Relaxed structures: K2IrBr6

Films of K2IrBr6 with (111) faces were cut to different thicknesses. Each has the bulk's composition, and bare surfaces. The in-plane lattice was held at the bulk's, and all atoms relaxed.

The (111) surface of K2IrBr6 (Fm-3m), 5.9 Å film, relaxed in r2SCAN:
9
Lattice="7.2814 0 0 -3.6407 6.3059 0 0 0 15.9319" pbc="T T F"
Br 3.641 0.08 6.523
Br 1.89 3.113 6.523
Br 5.392 3.113 6.523
K 0 0 6.823
Ir 3.641 2.102 7.966
K 0 4.204 9.109
Br 1.89 1.091 9.409
Br 5.392 1.091 9.409
Br 3.641 4.124 9.409

The (111) surface of K2IrBr6 (Fm-3m), 5.9 Å film, relaxed in PBEsol:
9
Lattice="7.1818 0 0 -3.5909 6.2196 0 0 0 15.9319" pbc="T T F"
Br 3.591 0.066 6.532
Br 1.852 3.077 6.532
Br 5.33 3.077 6.532
K 0 0 6.831
Ir 3.591 2.073 7.966
K 0 4.146 9.101
Br 1.852 1.069 9.4
Br 5.33 1.069 9.4
Br 3.591 4.081 9.4

The (111) surface of K2IrBr6 (Fm-3m), 11.7 Å film, relaxed in r2SCAN:
18
Lattice="7.2814 0 0 -3.6407 6.3059 0 0 0 21.7958" pbc="T T F"
Br 3.641 0.073 6.503
Br 1.884 3.116 6.503
Br 5.398 3.116 6.503
K 0 0 6.754
Ir 3.641 2.102 7.934
K 0 4.204 9.331
Br 1.893 1.093 9.376
Br 5.388 1.093 9.376
Br 3.641 4.12 9.376
Br 0 2.186 12.42
Br -1.747 5.213 12.42
Br 1.747 5.213 12.42
K 3.641 2.102 12.465
Ir 0 4.204 13.862
K 0 0 15.042
Br -1.757 3.19 15.293
Br 1.757 3.19 15.293
Br 0 6.233 15.293

The (111) surface of K2IrBr6 (Fm-3m), 11.7 Å film, relaxed in PBEsol:
18
Lattice="7.1818 0 0 -3.5909 6.2196 0 0 0 21.7958" pbc="T T F"
Br 3.591 0.061 6.561
Br 1.848 3.079 6.561
Br 5.333 3.079 6.561
K 0 0 6.798
Ir 3.591 2.073 7.992
K 0 4.146 9.328
Br 1.853 1.07 9.416
Br 5.328 1.07 9.416
Br 3.591 4.08 9.416
Br 0 2.14 12.38
Br -1.738 5.15 12.38
Br 1.738 5.15 12.38
K 3.591 2.073 12.467
Ir 0 4.146 13.804
K 0 0 14.998
Br -1.742 3.14 15.235
Br 1.742 3.14 15.235
Br 0 6.158 15.235

The (111) surface of K2IrBr6 (Fm-3m), 17.6 Å film, relaxed in r2SCAN:
27
Lattice="7.2814 0 0 -3.6407 6.3059 0 0 0 27.6597" pbc="T T F"
Br 3.641 0.071 6.459
Br 1.882 3.117 6.459
Br 5.399 3.117 6.459
K 0 0 6.714
Ir 3.641 2.102 7.885
Br 1.894 1.093 9.331
Br 5.387 1.093 9.331
Br 3.641 4.119 9.331
K 0 4.204 9.314
K 3.641 2.102 12.37
Br 0 2.181 12.398
Br -1.752 5.216 12.398
Br 1.752 5.216 12.398
Ir 0 4.204 13.83
K 0 0 15.29
Br -1.752 3.192 15.262
Br 1.752 3.192 15.262
Br 0 6.227 15.262
Br 1.747 1.009 18.329
Br 5.535 1.009 18.329
K 0 4.204 18.345
Br 3.641 4.289 18.329
Ir 0 0 19.774
K 3.641 2.102 20.945
Br 0 2.031 21.2
Br -1.882 5.291 21.2
Br 1.882 5.291 21.2

The (111) surface of K2IrBr6 (Fm-3m), 17.6 Å film, relaxed in PBEsol:
27
Lattice="7.1818 0 0 -3.5909 6.2196 0 0 0 27.6597" pbc="T T F"
Br 3.591 0.058 6.554
Br 1.846 3.081 6.554
Br 5.336 3.081 6.554
K 0 0 6.798
Ir 3.591 2.073 7.975
Br 1.855 1.071 9.407
Br 5.327 1.071 9.407
K 0 4.146 9.359
Br 3.591 4.078 9.407
Br 0 2.137 12.407
K 3.591 2.073 12.391
Br -1.741 5.151 12.407
Br 1.741 5.151 12.407
Ir 0 4.146 13.83
K 0 0 15.269
Br -1.741 3.141 15.252
Br 1.741 3.141 15.252
Br 0 6.156 15.252
Br 1.736 1.002 18.253
Br 5.446 1.002 18.253
K 0 4.146 18.301
Br 3.591 4.215 18.253
Ir 0 0 19.684
K 3.591 2.073 20.861
Br 0 2.015 21.106
Br -1.846 5.212 21.106
Br 1.846 5.212 21.106
